Relaxed crystal structures

CuSb6O8(SO4)2 (P-1), relaxed in r2SCAN+U+rVV10:
{"group": "P-1", "cell": {"a": 5.515, "b": 7.66, "c": 9.254, "alpha": 96.33, "beta": 93.77, "gamma": 109.88}, "sites": [["Cu", "1a", 0, 0, 0], ["Sb", "2i", 0.2969, 0.9822, 0.7195], ["Sb", "2i", 0.342, 0.3563, 0.3034], ["Sb", "2i", 0.3431, 0.6632, 0.9826], ["O", "2i", 0.0355, 0.1607, 0.184], ["O", "2i", 0.0575, 0.5189, 0.2718], ["O", "2i", 0.1051, 0.2596, 0.5978], ["O", "2i", 0.247, 0.8496, 0.2523], ["O", "2i", 0.3244, 0.7353, 0.4786], ["O", "2i", 0.332, 0.1293, 0.9225], ["O", "2i", 0.4431, 0.7986, 0.7959], ["O", "2i", 0.4632, 0.4799, 0.1278], ["S", "2i", 0.1283, 0.7125, 0.3557]]}

CuRe2O8 (P-1), relaxed in r2SCAN+U+rVV10:
{"group": "P-1", "cell": {"a": 5.699, "b": 5.855, "c": 5.698, "alpha": 92.56, "beta": 86.89, "gamma": 122.86}, "sites": [["Cu", "1a", 0, 0, 0], ["Re", "2i", 0.3553, 0.6592, 0.2893], ["O", "2i", 0.2253, 0.3262, 0.1924], ["O", "2i", 0.7185, 0.8442, 0.2518], ["O", "2i", 0.2196, 0.8044, 0.1363], ["O", "2i", 0.2829, 0.6653, 0.5839]]}

CuReO4 (P-3), relaxed in r2SCAN+U+rVV10:
{"group": "P-3", "cell": {"a": 5.639, "c": 7.384}, "sites": [["Cu", "2d", "1/3", "2/3", 0.2653], ["Re", "2d", "1/3", "2/3", 0.7535], ["O", "2d", "1/3", "2/3", 0.9881], ["O", "6g", 0.6471, 0.6144, 0.3238]]}

Cu(NO3)2 (P21/c), relaxed in r2SCAN+U+rVV10:
{"group": "P2_1/c", "cell": {"a": 4.47, "b": 5.944, "c": 8.006, "beta": 109.39}, "sites": [["Cu", "2a", 0, 0, 0], ["N", "4e", 0.2745, 0.1865, 0.3199], ["O", "4e", 0.0057, 0.2003, 0.1972], ["O", "4e", 0.3202, 0.3069, 0.4564], ["O", "4e", 0.4822, 1.063, 0.3078]]}

Cu(NO3)2 (P-3), relaxed in r2SCAN+U+rVV10:
{"group": "P-3", "cell": {"a": 9.922, "c": 5.253}, "sites": [["Cu", "3e", 0.5, 0, 0], ["N", "6g", 0.7742, 0.5772, 0.1769], ["O", "6g", 0.704, 0.5116, -0.0293], ["O", "6g", 0.9048, 0.5886, 0.2211], ["O", "6g", 0.7163, 0.6271, 0.3277]]}

Cu(NO3)2 (P-1), relaxed in r2SCAN+U+rVV10:
{"group": "P-1", "cell": {"a": 10.011, "b": 7.917, "c": 5.95, "alpha": 88.99, "beta": 115.07, "gamma": 124.82}, "sites": [["Cu", "1d", 0.5, 0, 0], ["Cu", "1c", 0, 0.5, 0], ["Cu", "1e", 0.5, 0.5, 0], ["N", "2i", 0.8698, 0.7314, 0.0821], ["N", "2i", 0.582, 0.3311, 0.3664], ["N", "2i", 0.8626, 0.2424, 0.2894], ["O", "2i", 0.7087, 0.5454, 0.9852], ["O", "2i", 0.48, 0.2039, 0.1306], ["O", "2i", 0.8061, 0.288, 0.077], ["O", "2i", 0.0011, 0.7398, 0.083], ["O", "2i", 0.6117, 0.5096, 0.3784], ["O", "2i", 0.7314, 0.0891, 0.3197], ["O", "2i", 0.8996, 0.8932, 0.1693], ["O", "2i", 0.6403, 0.2806, 0.5547], ["O", "2i", 0.0272, 0.3419, 0.448]]}

Cu(NO3)2 (P21/c), relaxed in r2SCAN+U+rVV10:
{"group": "P2_1/c", "cell": {"a": 6.71, "b": 5.861, "c": 5.658, "beta": 76.5}, "sites": [["Cu", "2a", 0, 0, 0], ["N", "4e", 0.2461, 0.0563, 0.241], ["O", "4e", 0.0665, 0.1559, 0.2819], ["O", "4e", 0.2765, 0.9254, 0.0566], ["O", "4e", 0.3638, 0.087, 0.3663]]}
